Crystal record: Ba2Bi3SbO8 (Cm)

Ba2Bi3SbO8 was derived from BaBi2O4 (C2/m; itself a constructed crystal) by replacing 25% of the Bi by Sb in an ordered pattern.

rev-vdW-DF2: plane-wave DFT (VASP), gave the structure
HSE06+D3(BJ): hybrid DFT (VASP), at the rev-vdW-DF2 geometry
MACE-MPA-0+D3(BJ): machine-learned potential, relaxed for itself

Computing times, on virtual CPUs of a shared Intel Xeon server
Method | k-points | One run
rev-vdW-DF2 (VASP) | 5×4×5 | 2.6 min on 8 CPUs
r2SCAN+D3(BJ) (VASP) | 5×4×5 | 3.9 min on 8 CPUs
HSE06+D3(BJ) (VASP) | 3×2×3 | 6 min on 16 CPUs
MACE-MPA-0+D3(BJ) | n/a | under 1 s on 1 CPU
One run is the wall time to compute the 14-atom cell from scratch, at fixed geometry with those k-points, plus any analysis of its bands, orbitals and charges, which differs between methods.

Spin-orbit coupling is left out of the properties listed below, though the crystal holds Bi and Sb.

The crystal is monoclinic (Cm). Its primitive cell in POSCAR format:
Ba2Bi3SbO8
1.0
0 4.4114 0
-0.7336 0 6.4668
9.8084 -2.2057 0.1314
O Ba Sb Bi
8 2 1 3
Direct
0.0849 0.1565 0.1698
0.9124 0.8317 0.8248
0.1922 0.86 0.3843
0.8041 0.1438 0.6082
0.3246 0.6046 0.6492
0.6745 0.3963 0.3491
0.4148 0.0633 0.8295
0.5909 0.9335 0.1818
0.24 0.2593 0.48
0.7592 0.7459 0.5185
0.0933 0.846 0.1866
0.9087 0.1639 0.8174
0.4249 0.7331 0.8498
0.5755 0.2622 0.151

At 0 K, MACE-MPA-0+D3(BJ) finds it unstable, with imaginary vibration at the zone centre (down to 34i cm⁻¹).

Property | rev-vdW-DF2 | HSE06+D3(BJ) | MACE-MPA-0+D3(BJ)
Band gap (eV) | 2.61 | 3.72 | n/a
Formation energy (eV/atom) | −1.903 | n/a | −1.935
Volume per atom (Å³) | 20.02 | n/a | 21.34
Harmonic-mean hole mass (m_e) | 1.29 | n/a | n/a

In rev-vdW-DF2 the gap is nearly direct; the valence edge is mainly O p; the conduction edge is mainly O p, Bi p and Bi s.